Relaxed point defects in Sc2In4O9 (P-3c1)

Each is one defect in a periodic cell, named by the atoms that it adds and removes. Nearby atoms may have rearranged, and its site needn't be the most stable one. Unless it was free, the lattice is the bulk crystal's, which may come from another functional.

Sc in place of one O atom (In32O71Sc17, charge +3), loosely relaxed in r2SCAN:
120
Lattice="10.8826 0 0 5.4413 9.4246 0 0 0 14.5235" pbc="T T T"
In 5.426 3.13 0.32
In 10.887 3.158 0.346
In 8.211 7.824 0.319
In 13.566 7.779 0.322
O 8.928 0.155 1.121
O 6.253 7.706 1.149
O 3.601 0.135 1.204
O 1.092 1.491 1.153
O 6.518 1.536 1.185
O 3.522 2.945 1.245
O 8.938 3.007 1.177
O 6.316 4.862 1.176
O 11.761 4.868 1.216
O 3.81 6.189 1.182
O 9.266 6.223 1.197
O 11.66 7.711 1.202
Sc 16.222 9.406 1.729
Sc 5.458 0.008 2.073
Sc 2.744 4.638 2.08
Sc 8.178 4.71 2.056
In 8.149 1.604 2.693
In 5.461 6.239 2.682
In 10.904 6.283 2.735
In 2.664 1.395 2.824
O 10.215 1.418 3.389
O 15.53 8.084 3.412
O 7.096 0.032 3.637
O 4.676 1.347 3.625
O 7.399 3.359 3.615
O 4.321 4.726 3.63
O 9.751 4.724 3.603
O 7.368 6.123 3.613
O 12.83 6.051 3.622
O 10.17 8.058 3.631
O 1.97 3.275 3.651
In 8.144 8.021 4.304
In 5.459 3.134 4.448
In 10.901 3.183 4.445
In 13.609 7.834 4.435
Sc 10.863 0.014 4.63
Sc 2.752 4.727 5.122
Sc 8.188 4.771 5.1
Sc 10.885 9.421 5.129
O 11.665 1.526 5.989
O 6.203 1.703 6.028
O 3.842 3.239 6.037
O 9.3 3.159 6.005
O 6.349 4.523 6.019
O 11.756 4.519 6.019
O 8.937 6.494 5.964
O 14.433 6.485 6.012
O 12.034 7.917 6.023
O 6.383 8.035 6.002
O 14.665 9.351 5.973
O 9.008 9.278 6.051
In 8.116 1.613 6.845
In 5.478 6.225 6.846
In 10.882 6.3 6.844
In 2.796 1.636 6.863
Sc 0.017 0.013 7.241
In 5.464 3.155 7.594
In 10.878 3.226 7.597
In 8.246 7.84 7.553
In 13.56 7.798 7.609
O 1.712 0.112 8.444
O 7.379 0.187 8.422
O 9.95 1.43 8.441
O 1.925 2.961 8.435
O 7.428 3.002 8.437
O 4.594 4.932 8.432
O 10 4.929 8.417
O 12.516 6.192 8.429
O 7.063 6.297 8.425
O 10.151 7.734 8.425
O 4.691 7.91 8.439
O 4.351 1.531 8.453
Sc 5.469 -0.001 9.336
Sc 2.722 4.698 9.346
Sc 8.165 4.737 9.342
Sc 0.013 0.004 9.868
In 2.76 1.585 10.012
In 8.144 1.587 10.006
In 5.453 6.251 10.003
In 10.892 6.282 9.998
O 6.22 1.365 10.841
O 9.004 3.331 10.827
O 3.532 3.362 10.842
O 6.599 4.688 10.835
O 12.031 4.692 10.841
O 8.952 6.079 10.843
O 14.394 6.116 10.829
O 11.697 8.061 10.828
O 9.286 9.389 10.819
O 9.274 0.08 11.031
O 0.892 1.361 11.036
O 6.19 7.978 11.029
In 5.448 3.134 11.738
In 10.896 3.157 11.785
In 8.192 7.833 11.769
In 13.59 7.84 11.772
Sc 2.722 4.695 12.398
Sc 8.174 4.703 12.394
Sc 10.882 9.412 12.391
Sc 5.461 9.415 12.659
O 4.664 1.687 13.264
O 7.078 3.185 13.253
O 12.538 3.19 13.309
O 4.582 4.52 13.266
O 10.028 4.531 13.282
O 7.402 6.388 13.284
O 12.811 6.386 13.266
O 9.827 7.873 13.266
O 7.349 9.239 13.335
O 12.724 9.225 13.279
O 10.1 1.703 13.353
O 15.236 7.876 13.35
In 8.113 1.568 14.118
In 5.459 6.233 14.133
In 2.759 1.58 14.191
In 10.887 6.261 14.161

Sc in place of one O atom (In32O71Sc17, charge +5), loosely relaxed in r2SCAN:
120
Lattice="10.8826 0 0 5.4413 9.4246 0 0 0 14.5235" pbc="T T T"
In 5.465 3.165 0.299
In 10.884 3.204 0.401
In 8.242 7.816 0.384
In 13.525 7.807 0.375
Sc 16.269 9.421 0.803
O 3.523 3.08 1.141
O 8.885 0.165 1.182
O 6.479 1.548 1.211
O 8.913 3.028 1.163
O 6.312 4.891 1.205
O 11.767 4.918 1.201
O 3.821 6.225 1.155
O 9.265 6.189 1.201
O 11.605 7.728 1.211
O 3.551 0.188 1.271
O 1.138 1.56 1.252
O 6.328 7.734 1.295
Sc 5.452 0.013 2.098
Sc 8.161 4.692 2.092
Sc 13.625 4.761 2.074
In 2.816 1.727 2.623
In 8.156 1.573 2.699
In 5.443 6.272 2.716
In 10.868 6.275 2.731
O 10.139 1.55 3.414
O 15.341 7.977 3.411
O 7.003 0.027 3.649
O 1.96 3.325 3.633
O 7.391 3.325 3.641
O 4.306 4.718 3.623
O 12.772 6.037 3.634
O 10.072 8.048 3.645
O 4.595 1.362 3.661
O 9.729 4.748 3.657
O 7.347 6.086 3.665
Sc 16.116 9.415 4.387
In 5.454 3.147 4.475
In 10.906 3.189 4.475
In 13.523 7.809 4.458
In 8.273 7.674 4.615
Sc 5.439 0.011 5.15
Sc 2.755 4.724 5.139
Sc 8.189 4.63 5.156
O 0.853 1.463 5.827
O 6.385 8.017 5.783
O 14.652 9.359 5.891
O 6.198 1.694 6.043
O 3.842 3.224 6.04
O 6.335 4.507 6.043
O 14.404 6.465 6.035
O 8.961 9.198 6.031
O 9.316 3.132 6.062
O 11.77 4.488 6.053
O 8.933 6.351 6.133
O 11.994 7.915 6.05
In 2.793 1.616 6.835
In 5.476 6.233 6.827
In 8.121 1.579 6.856
In 10.928 6.262 6.908
Sc 0.079 0.013 7.041
In 5.462 3.147 7.617
In 10.886 3.215 7.634
In 13.58 7.794 7.613
In 8.283 7.822 7.693
O 9.978 1.384 8.346
O 4.747 7.907 8.325
O 1.713 0.108 8.368
O 7.393 0.17 8.436
O 4.345 1.495 8.435
O 1.943 2.953 8.429
O 4.602 4.93 8.446
O 7.063 6.279 8.429
O 7.438 2.986 8.452
O 10.039 4.909 8.484
O 12.539 6.206 8.468
O 10.188 7.722 8.464
Sc 5.484 -0.001 9.352
Sc 2.736 4.697 9.354
Sc 8.183 4.718 9.353
Sc 5.444 9.412 9.698
In 2.766 1.594 9.998
In 8.139 1.58 10.009
In 5.473 6.234 10
In 10.909 6.276 10.041
O 6.215 1.361 10.848
O 6.627 4.682 10.842
O 9.025 3.29 10.864
O 3.538 3.366 10.853
O 12.067 4.71 10.871
O 8.961 6.067 10.867
O 14.43 6.152 10.863
O 11.675 8.068 10.866
O 9.252 9.396 10.852
O 9.286 0.037 10.965
O 0.854 1.372 10.954
O 6.225 8 10.959
In 5.459 3.142 11.729
In 10.93 3.171 11.791
In 8.191 7.816 11.792
In 13.572 7.858 11.783
Sc 0.029 0.002 12.427
Sc 5.444 0.003 12.402
Sc 2.748 4.714 12.412
Sc 8.176 4.701 12.407
O 4.624 4.556 13.247
O 4.663 1.701 13.269
O 7.091 3.168 13.251
O 12.522 3.201 13.306
O 10.039 4.507 13.287
O 7.411 6.41 13.303
O 12.845 6.424 13.287
O 9.793 7.913 13.307
O 12.742 9.233 13.281
O 10.2 1.54 13.55
O 7.177 9.257 13.511
O 15.371 8.054 13.561
In 2.758 1.608 14.134
In 10.884 6.269 14.143
In 8.108 1.572 14.151
In 5.483 6.247 14.166

Sc in place of one O atom (In32O71Sc17, charge +2, atomic moments summing to 0.8 μB), loosely relaxed in r2SCAN:
120
Lattice="10.8826 0 0 5.4413 9.4246 0 0 0 14.5235" pbc="T T T"
In 5.432 3.122 0.342
In 10.884 3.14 0.314
In 13.598 7.833 0.328
O 8.994 0.151 1.213
O 1.062 1.5 1.151
O 6.554 1.544 1.211
O 8.97 2.97 1.217
O 6.296 4.901 1.184
O 11.749 4.882 1.206
O 3.854 6.264 1.23
O 9.122 6.329 1.213
O 11.664 7.695 1.202
O 9.03 9.324 1.184
O 3.521 2.902 1.273
O 6.47 7.818 1.332
Sc 10.81 0.053 2.024
Sc 5.503 0.033 2.075
Sc 2.765 4.639 2.094
Sc 8.157 4.627 2.07
Sc 8.291 7.775 2.474
In 8.178 1.572 2.782
In 11.011 6.241 2.776
In 5.427 6.253 2.78
In 2.603 1.477 2.969
O 7.42 6.115 3.535
O 4.7 1.333 3.606
O 10.16 1.358 3.614
O 7.383 3.356 3.612
O 12.799 3.41 3.621
O 4.319 4.684 3.618
O 9.752 4.744 3.587
O 12.916 6.095 3.599
O 10.076 8.008 3.551
O 4.779 8.102 3.648
O 12.497 9.402 3.609
In 5.448 3.128 4.49
In 10.878 3.181 4.494
In 13.645 7.856 4.485
In 7.986 8.129 4.992
Sc 8.163 4.782 5.141
Sc 5.471 0.011 5.159
Sc 13.61 4.732 5.169
Sc 10.755 0.055 5.255
O 6.225 1.718 6.023
O 11.694 1.711 6.027
O 3.802 3.195 6.035
O 9.233 3.212 6.003
O 6.301 4.599 6.018
O 11.723 4.58 6.025
O 14.401 6.45 6.027
O 11.951 7.877 6.015
O 14.391 9.293 6.035
O 8.849 6.473 6.145
O 6.381 8.064 6.35
O 9.157 9.313 6.283
In 8.138 1.625 6.926
In 10.845 6.305 6.928
In 2.726 1.624 6.996
In 5.411 6.286 6.982
In 5.432 3.169 7.593
In 10.873 3.174 7.591
In 13.564 7.856 7.611
In 8.161 7.864 7.854
O 9.787 1.551 8.445
O 7.3 0.195 8.459
O 4.364 1.603 8.534
O 1.911 3.042 8.487
O 7.36 3.014 8.466
O 4.564 4.889 8.483
O 10.011 4.895 8.466
O 7.045 6.238 8.547
O 12.507 6.234 8.47
O 4.583 7.719 8.53
O 10.12 7.721 8.543
O 1.872 0.216 8.563
Sc 5.451 0.046 9.347
Sc 10.84 0.013 9.337
Sc 8.154 4.689 9.349
Sc 13.589 4.727 9.365
In 8.154 1.572 10.022
In 10.904 6.287 10.038
In 2.696 1.613 10.071
In 5.405 6.262 10.061
O 8.947 6.053 10.844
O 6.195 8.07 10.842
O 3.879 0.029 10.85
O 9.292 0.011 10.893
O 6.239 1.365 10.908
O 11.629 1.394 10.87
O 8.935 3.342 10.887
O 3.5 3.361 10.91
O 6.561 4.682 10.881
O 12.009 4.714 10.905
O 14.377 6.077 10.92
O 11.697 8.073 10.869
In 8.156 7.861 11.491
In 5.425 3.122 11.764
In 10.861 3.153 11.757
In 13.606 7.859 11.757
Sc 10.863 0.026 12.377
Sc 8.142 4.688 12.381
Sc 13.583 4.699 12.416
Sc 10.895 9.417 12.389
O 7.253 6.408 13.144
O 9.833 7.789 13.125
O 7.351 9.338 13.134
O 4.65 1.655 13.334
O 10.077 1.705 13.288
O 7.068 3.185 13.306
O 12.508 3.184 13.312
O 4.547 4.489 13.329
O 9.992 4.559 13.324
O 12.844 6.412 13.313
O 15.285 7.908 13.34
O 12.745 9.238 13.309
In 2.72 1.584 14.226
In 8.151 1.567 14.153
In 5.393 6.228 14.159
In 10.911 6.273 14.171
In 8.138 7.845 14.376

Sc in place of one O atom (In32O71Sc17, charge +4, atomic moments summing to 0.6 μB), loosely relaxed in r2SCAN:
120
Lattice="10.8826 0 0 5.4413 9.4246 0 0 0 14.5235" pbc="T T T"
In 5.441 3.145 0.301
In 10.887 3.165 0.345
In 8.206 7.83 0.328
In 13.549 7.789 0.307
O 8.899 0.162 1.122
O 3.576 0.154 1.236
O 1.111 1.502 1.179
O 6.499 1.541 1.19
O 3.517 3.002 1.195
O 8.936 3.008 1.181
O 6.316 4.873 1.18
O 11.752 4.879 1.212
O 3.811 6.218 1.177
O 9.257 6.227 1.206
O 6.26 7.722 1.176
O 11.649 7.712 1.207
Sc 16.194 9.419 1.703
Sc 5.462 0 2.07
Sc 2.74 4.701 2.061
Sc 8.176 4.707 2.055
In 2.757 1.577 2.694
In 8.138 1.605 2.686
In 5.461 6.243 2.68
In 10.891 6.277 2.73
O 10.221 1.414 3.372
O 15.517 8.09 3.389
O 7.076 0.032 3.637
O 4.652 1.355 3.631
O 1.964 3.297 3.638
O 7.396 3.352 3.623
O 4.315 4.727 3.619
O 9.745 4.723 3.617
O 7.356 6.109 3.636
O 12.818 6.056 3.616
O 10.139 8.054 3.639
In 10.904 3.175 4.445
In 13.593 7.829 4.43
In 5.457 3.145 4.459
In 8.21 7.852 4.468
Sc 10.808 0.006 4.633
Sc 5.453 0.004 5.134
Sc 2.755 4.733 5.125
Sc 8.191 4.706 5.123
O 11.681 1.503 5.953
O 6.204 1.701 6.029
O 9.309 3.13 6.009
O 3.841 3.235 6.03
O 6.347 4.514 6.027
O 11.759 4.506 6.017
O 8.935 6.442 6.02
O 14.438 6.489 6.002
O 12.028 7.916 6.02
O 6.397 8.028 5.957
O 8.982 9.251 6.03
O 14.665 9.345 5.963
In 5.481 6.224 6.849
In 2.797 1.632 6.855
In 8.115 1.598 6.861
In 10.906 6.288 6.859
Sc 0.049 0.014 7.239
In 5.462 3.151 7.605
In 10.882 3.224 7.606
In 8.262 7.83 7.618
In 13.57 7.797 7.608
O 1.723 0.106 8.439
O 7.389 0.18 8.427
O 9.962 1.42 8.424
O 4.348 1.516 8.438
O 1.929 2.952 8.428
O 7.431 2.996 8.437
O 4.595 4.93 8.431
O 10.009 4.926 8.424
O 12.525 6.192 8.428
O 7.06 6.291 8.429
O 10.173 7.731 8.425
O 4.707 7.905 8.416
Sc 5.477 -0.001 9.342
Sc 2.724 4.693 9.346
Sc 8.171 4.73 9.347
Sc 5.444 9.422 9.863
In 2.761 1.583 10.011
In 8.141 1.587 10.013
In 5.453 6.245 10.008
In 10.898 6.277 10.01
O 6.216 1.367 10.84
O 9.006 3.328 10.83
O 3.532 3.359 10.841
O 6.605 4.686 10.834
O 12.035 4.687 10.841
O 8.953 6.082 10.844
O 14.393 6.117 10.827
O 11.694 8.061 10.833
O 9.284 9.387 10.818
O 9.272 0.079 11.03
O 0.888 1.357 11.029
O 6.189 7.977 11.025
In 5.449 3.138 11.731
In 10.896 3.155 11.785
In 8.191 7.833 11.773
In 13.588 7.84 11.769
Sc 2.724 4.701 12.397
Sc 8.173 4.708 12.395
Sc 10.882 9.414 12.39
Sc 5.458 9.414 12.651
O 4.667 1.691 13.265
O 7.079 3.187 13.251
O 12.531 3.195 13.306
O 4.588 4.531 13.259
O 10.025 4.53 13.284
O 7.403 6.395 13.291
O 12.803 6.39 13.266
O 9.819 7.887 13.282
O 7.341 9.238 13.342
O 12.723 9.23 13.277
O 10.11 1.696 13.373
O 15.235 7.885 13.357
In 2.754 1.585 14.141
In 8.11 1.574 14.111
In 5.461 6.244 14.13
In 10.875 6.263 14.153

In in place of one O atom (In33O71Sc16, charge +1), loosely relaxed in r2SCAN:
120
Lattice="10.8826 0 0 5.4413 9.4246 0 0 0 14.5235" pbc="T T T"
In 8.206 7.727 0.039
In 5.415 3.164 0.349
In 10.856 3.181 0.29
In 13.581 7.864 0.279
O 0.993 1.526 1.064
O 9.136 9.391 1.052
O 8.935 0.191 1.17
O 6.534 1.579 1.19
O 3.466 3.047 1.237
O 8.951 3.02 1.232
O 6.291 4.937 1.199
O 11.74 4.915 1.185
O 9.211 6.242 1.205
O 3.865 6.349 1.224
O 11.68 7.726 1.169
O 6.391 7.862 1.29
Sc 10.728 0.126 1.964
Sc 5.541 0.036 2.086
Sc 8.151 4.716 2.139
Sc 13.615 4.833 2.065
In 10.908 6.296 2.749
In 7.961 8.77 2.728
In 8.183 1.59 2.759
In 5.457 6.303 2.79
In 2.656 1.919 2.964
O 7.1 0.023 3.622
O 4.755 1.394 3.587
O 10.186 1.363 3.598
O 12.686 3.654 3.602
O 4.284 4.71 3.609
O 12.87 6.192 3.586
O 4.767 8.142 3.612
O 10.217 8.087 3.61
O 7.407 3.265 3.668
O 9.725 4.766 3.668
O 7.245 5.812 3.747
In 5.452 3.155 4.498
In 10.856 3.175 4.516
In 13.641 7.895 4.491
In 8.153 7.526 4.845
Sc 10.879 9.419 5.147
Sc 8.126 4.561 5.208
Sc 13.599 4.772 5.164
Sc 16.279 9.41 5.229
O 11.721 1.678 5.979
O 3.762 3.168 5.987
O 14.416 6.455 6.023
O 6.221 1.694 6.055
O 9.275 3.097 6.05
O 6.272 4.51 6.097
O 11.738 4.547 6.067
O 11.967 7.886 6.055
O 9.069 9.177 6.145
O 14.472 9.265 6.051
O 8.901 6.232 6.248
O 6.475 7.927 6.192
In 2.744 1.539 6.918
In 8.133 1.552 6.952
In 5.427 6.26 6.974
In 10.905 6.272 6.972
In 5.419 3.122 7.605
In 10.903 3.121 7.612
In 13.594 7.837 7.612
In 8.157 7.862 7.781
O 1.847 0.193 8.51
O 7.318 0.158 8.486
O 4.357 1.524 8.481
O 9.8 1.522 8.47
O 1.952 3.001 8.463
O 7.366 2.99 8.477
O 10.055 4.843 8.517
O 4.566 4.863 8.479
O 7.056 6.235 8.533
O 12.53 6.233 8.492
O 4.623 7.706 8.505
O 10.111 7.7 8.526
Sc 8.168 4.683 9.34
Sc 5.455 0.002 9.359
Sc 2.713 4.7 9.364
Sc 16.291 9.415 9.361
In 2.709 1.585 10.028
In 8.154 1.564 10.036
In 5.423 6.254 10.049
In 10.89 6.269 10.059
O 8.932 6.059 10.849
O 3.866 0.009 10.854
O 9.3 0.002 10.892
O 6.224 1.359 10.898
O 11.66 1.368 10.877
O 3.508 3.342 10.891
O 8.941 3.334 10.885
O 6.569 4.674 10.873
O 12.024 4.699 10.894
O 3.504 6.069 10.902
O 6.202 8.053 10.865
O 11.684 8.058 10.876
In 8.149 7.854 11.608
In 10.874 3.134 11.739
In 13.608 7.854 11.734
In 5.423 3.126 11.765
Sc 10.888 0.019 12.405
Sc 2.71 4.69 12.411
Sc 8.15 4.69 12.376
Sc 10.872 9.422 12.405
O 9.83 7.787 13.144
O 7.293 6.393 13.191
O 7.344 9.245 13.219
O 4.637 1.688 13.325
O 10.052 1.707 13.263
O 7.052 3.209 13.3
O 12.515 3.171 13.285
O 4.558 4.53 13.321
O 10.013 4.554 13.279
O 12.846 6.41 13.289
O 15.266 7.915 13.319
O 12.739 9.262 13.274
In 8.128 1.604 14.139
In 2.7 1.555 14.214
In 5.413 6.27 14.16
In 10.916 6.27 14.16

In in place of one O atom (In33O71Sc16, charge +3), loosely relaxed in r2SCAN:
120
Lattice="10.8826 0 0 5.4413 9.4246 0 0 0 14.5235" pbc="T T T"
In 8.14 7.865 0.342
In 5.411 3.176 0.362
In 10.907 3.316 0.443
In 13.518 7.823 0.374
O 6.135 7.93 1.124
O 3.511 0.207 1.2
O 0.953 1.511 1.227
O 6.538 1.555 1.196
O 3.448 3.025 1.189
O 8.964 2.994 1.217
O 6.291 4.946 1.194
O 11.774 5.005 1.202
O 9.222 6.244 1.173
O 3.819 6.279 1.203
O 11.597 7.764 1.19
O 9.083 0.043 1.355
Sc 5.415 0.031 2.098
Sc 8.156 4.736 2.105
Sc 13.612 4.752 2.122
Sc 5.46 9.376 2.515
In 2.734 1.602 2.778
In 8.141 1.592 2.784
In 5.429 6.267 2.765
In 10.87 6.328 2.772
O 4.662 1.395 3.602
O 7.358 3.378 3.598
O 12.77 3.36 3.586
O 4.285 4.707 3.605
O 9.74 4.723 3.588
O 7.372 6.135 3.587
O 12.816 6.111 3.61
O 10.07 8.094 3.605
O 12.465 9.421 3.604
O 10.036 1.36 3.749
O 1.615 0.074 3.761
O 4.718 7.99 3.792
In 5.439 3.156 4.493
In 10.869 3.167 4.512
In 8.176 7.863 4.537
In 13.591 7.866 4.519
Sc 8.163 4.727 5.15
Sc 5.439 0.01 5.154
Sc 13.589 4.725 5.159
Sc 10.885 0.022 5.355
O 6.218 1.714 6.023
O 3.798 3.198 6.021
O 9.234 3.214 6.035
O 6.298 4.541 6.011
O 11.729 4.566 6.027
O 8.951 6.415 6.031
O 14.363 6.412 6.039
O 11.951 7.908 6.037
O 11.677 1.739 6.083
O 6.537 7.903 6.098
O 9.041 9.252 6.058
O 14.444 9.262 6.088
In 2.756 1.585 6.898
In 8.137 1.604 6.892
In 5.428 6.261 6.863
In 10.877 6.3 6.908
In 5.447 3.144 7.584
In 10.894 3.188 7.589
In 8.172 7.829 7.619
In 13.572 7.85 7.6
O 1.884 0.191 8.424
O 9.784 1.569 8.42
O 7.094 6.179 8.429
O 4.653 7.696 8.417
O 7.293 0.176 8.474
O 4.369 1.548 8.482
O 1.937 3.025 8.482
O 7.372 3.009 8.481
O 4.569 4.867 8.451
O 10.033 4.89 8.487
O 12.522 6.24 8.479
O 10.095 7.732 8.495
Sc 10.866 0.017 9.064
Sc 2.723 4.713 9.346
Sc 8.17 4.694 9.341
Sc 5.436 0.018 9.351
In 5.442 6.219 9.934
In 2.722 1.581 9.986
In 8.155 1.555 9.988
In 10.901 6.297 9.991
O 6.43 7.984 10.619
O 11.616 1.388 10.797
O 14.757 9.337 10.75
O 3.845 0.038 10.913
O 6.247 1.372 10.914
O 3.479 3.34 10.916
O 6.595 4.709 10.888
O 12.047 4.753 10.898
O 9.005 6.018 10.906
O 3.551 6.089 10.915
O 11.644 8.066 10.911
O 8.956 3.266 10.955
In 5.424 3.154 11.738
In 10.917 3.195 11.684
In 8.275 7.805 11.712
In 13.569 7.847 11.74
Sc 5.569 9.182 11.859
Sc 5.457 0.038 12.41
Sc 8.141 4.725 12.404
Sc 13.599 4.719 12.41
O 15.325 7.963 13.248
O 4.673 1.722 13.311
O 12.42 3.13 13.307
O 7.034 3.253 13.314
O 4.557 4.546 13.311
O 10.022 4.485 13.311
O 12.812 6.431 13.302
O 7.357 6.475 13.265
O 9.763 7.949 13.308
O 7.149 9.328 13.288
O 12.777 9.252 13.322
In 8.075 1.664 14.133
In 10.844 6.324 14.145
In 2.758 1.597 14.152
In 5.426 6.277 14.159
In 10.595 0.385 14.344

In in place of one O atom (In33O71Sc16, charge +5), relaxed in r2SCAN:
120
Lattice="10.8826 0 0 5.4413 9.4246 0 0 0 14.5235" pbc="T T T"
In 5.361 3.189 0.394
In 10.91 3.324 0.446
In 8.237 7.81 0.372
In 13.5 7.814 0.351
O 9.112 0.154 1.109
O 0.868 1.48 1.127
O 3.477 0.214 1.196
O 8.953 2.94 1.153
O 3.397 3.023 1.184
O 6.278 4.933 1.207
O 11.797 5.015 1.17
O 9.265 6.184 1.162
O 3.845 6.318 1.181
O 11.586 7.777 1.161
O 6.238 7.871 1.225
O 6.469 1.587 1.296
Sc 5.384 0.007 2.126
Sc 8.15 4.726 2.113
Sc 13.613 4.774 2.125
Sc 10.881 0.031 2.61
In 2.751 1.619 2.79
In 5.433 6.272 2.792
In 10.872 6.314 2.767
In 8.106 1.62 2.852
O 4.66 1.388 3.615
O 7.344 3.405 3.599
O 12.748 3.36 3.558
O 4.281 4.706 3.591
O 9.737 4.703 3.562
O 7.385 6.145 3.572
O 12.814 6.111 3.596
O 10.065 8.083 3.596
O 12.478 9.403 3.576
O 1.602 0.11 3.766
O 9.997 1.386 3.77
O 4.681 8.021 3.759
In 5.427 3.161 4.501
In 10.87 3.189 4.532
In 8.172 7.872 4.535
In 13.575 7.857 4.533
Sc 5.43 0.014 5.169
Sc 8.16 4.738 5.161
Sc 13.589 4.731 5.161
Sc 10.873 0.023 5.419
O 6.218 1.718 6.016
O 3.793 3.206 6.018
O 9.231 3.226 6.037
O 6.294 4.545 6.008
O 11.733 4.575 6.028
O 8.949 6.425 6.027
O 14.363 6.416 6.033
O 11.946 7.913 6.036
O 9.03 9.256 6.049
O 11.667 1.748 6.087
O 6.53 7.896 6.086
O 14.431 9.267 6.096
In 2.752 1.594 6.892
In 8.132 1.617 6.897
In 5.424 6.257 6.868
In 10.873 6.305 6.904
In 5.444 3.146 7.586
In 10.893 3.2 7.596
In 8.17 7.835 7.617
In 13.566 7.856 7.605
O 1.878 0.2 8.413
O 9.774 1.582 8.419
O 7.096 6.187 8.437
O 4.652 7.7 8.418
O 7.291 0.182 8.48
O 4.361 1.551 8.477
O 1.936 3.034 8.488
O 7.366 3.016 8.488
O 4.578 4.872 8.455
O 10.031 4.895 8.498
O 12.522 6.247 8.477
O 10.089 7.739 8.494
Sc 10.857 0.03 9.032
Sc 5.432 0.028 9.337
Sc 2.73 4.721 9.333
Sc 8.165 4.7 9.34
In 5.452 6.218 9.936
In 2.726 1.588 9.978
In 8.137 1.559 9.986
In 10.898 6.317 9.974
O 6.438 7.998 10.61
O 11.61 1.418 10.788
O 14.758 9.362 10.766
O 3.832 0.038 10.93
O 6.23 1.374 10.912
O 3.475 3.342 10.929
O 6.601 4.712 10.914
O 12.07 4.805 10.895
O 9.023 5.989 10.925
O 3.577 6.094 10.931
O 11.638 8.077 10.913
O 8.947 3.242 10.986
In 10.93 3.256 11.606
In 5.426 3.15 11.74
In 8.288 7.774 11.693
In 13.57 7.852 11.688
Sc 5.59 9.211 11.807
Sc 5.454 0.036 12.385
Sc 8.144 4.697 12.413
Sc 13.597 4.718 12.396
O 15.396 7.989 13.227
O 4.699 1.71 13.34
O 12.375 3.096 13.282
O 7.037 3.231 13.348
O 4.541 4.521 13.32
O 10.032 4.452 13.306
O 7.37 6.488 13.289
O 12.835 6.462 13.279
O 9.767 7.937 13.303
O 12.837 9.288 13.292
O 7.132 9.372 13.257
In 2.767 1.617 14.129
In 5.449 6.206 14.148
In 10.865 6.302 14.109
In 7.916 1.612 14.287
In 5.444 9.358 14.507

In in place of one O atom (In33O71Sc16, charge +2, atomic moments summing to 0.8 μB), loosely relaxed in r2SCAN:
120
Lattice="10.8826 0 0 5.4413 9.4246 0 0 0 14.5235" pbc="T T T"
In 5.427 3.168 0.341
In 10.873 3.164 0.315
In 13.579 7.861 0.286
O 9.116 9.42 1.054
O 8.928 0.189 1.193
O 1.061 1.528 1.164
O 6.531 1.58 1.203
O 3.481 3.042 1.23
O 8.958 3.018 1.241
O 6.297 4.94 1.207
O 11.732 4.911 1.2
O 3.863 6.343 1.233
O 9.193 6.295 1.216
O 11.67 7.726 1.189
O 6.409 7.848 1.285
Sc 10.713 0.1 1.987
Sc 5.538 0.04 2.066
Sc 8.165 4.726 2.116
Sc 13.614 4.822 2.072
In 7.972 8.632 2.664
In 8.166 1.607 2.773
In 5.456 6.282 2.795
In 10.9 6.289 2.751
In 2.681 1.86 2.879
O 7.058 0.012 3.618
O 4.696 1.379 3.582
O 10.174 1.354 3.602
O 7.37 3.32 3.643
O 12.724 3.569 3.606
O 4.287 4.712 3.612
O 12.85 6.164 3.594
O 4.766 8.13 3.611
O 10.092 8.057 3.608
O 9.729 4.749 3.654
O 7.333 5.975 3.707
In 5.43 3.148 4.501
In 10.866 3.17 4.512
In 13.631 7.881 4.485
In 8.189 7.603 4.936
Sc 5.445 0 5.155
Sc 8.139 4.588 5.191
Sc 13.598 4.758 5.171
Sc 16.253 9.416 5.238
O 6.215 1.695 6.034
O 11.722 1.67 5.97
O 9.263 3.107 6.032
O 3.769 3.168 5.999
O 14.411 6.453 6.016
O 11.948 7.879 6.034
O 14.443 9.266 6.036
O 6.275 4.53 6.065
O 11.737 4.539 6.058
O 6.48 7.943 6.184
O 9.075 9.181 6.16
O 8.906 6.231 6.268
In 2.737 1.548 6.931
In 8.129 1.562 6.948
In 5.426 6.264 6.968
In 10.909 6.263 6.982
In 5.418 3.132 7.604
In 10.897 3.122 7.609
In 13.592 7.839 7.609
In 8.159 7.859 7.844
O 1.846 0.198 8.515
O 7.316 0.162 8.473
O 4.357 1.529 8.478
O 9.796 1.521 8.456
O 1.946 3.002 8.462
O 7.363 2.992 8.468
O 10.059 4.841 8.521
O 4.563 4.869 8.474
O 7.05 6.227 8.532
O 12.533 6.233 8.49
O 4.627 7.712 8.494
O 10.121 7.701 8.533
Sc 8.17 4.677 9.341
Sc 5.46 0.011 9.356
Sc 2.712 4.699 9.366
Sc 16.285 9.421 9.36
In 2.708 1.591 10.034
In 8.155 1.564 10.031
In 5.419 6.252 10.048
In 10.9 6.27 10.066
O 3.869 0.012 10.849
O 8.937 6.055 10.844
O 9.301 0.007 10.897
O 6.228 1.361 10.894
O 11.656 1.373 10.882
O 3.507 3.343 10.897
O 8.943 3.327 10.891
O 6.572 4.672 10.87
O 12.026 4.699 10.906
O 14.386 6.071 10.906
O 6.201 8.054 10.857
O 11.694 8.064 10.874
In 8.152 7.853 11.578
In 13.612 7.856 11.74
In 5.429 3.127 11.76
In 10.873 3.135 11.753
Sc 10.886 0.015 12.398
Sc 2.713 4.695 12.412
Sc 8.151 4.688 12.373
Sc 10.885 9.423 12.395
O 9.842 7.784 13.13
O 7.285 6.396 13.171
O 7.349 9.26 13.205
O 4.651 1.686 13.323
O 10.083 1.695 13.308
O 7.06 3.205 13.307
O 12.512 3.177 13.306
O 4.562 4.526 13.322
O 10.006 4.546 13.299
O 12.847 6.41 13.301
O 15.269 7.918 13.331
O 12.745 9.262 13.287
In 8.138 1.602 14.144
In 2.712 1.566 14.183
In 5.412 6.267 14.158
In 10.915 6.263 14.16
In 8.21 7.743 14.503
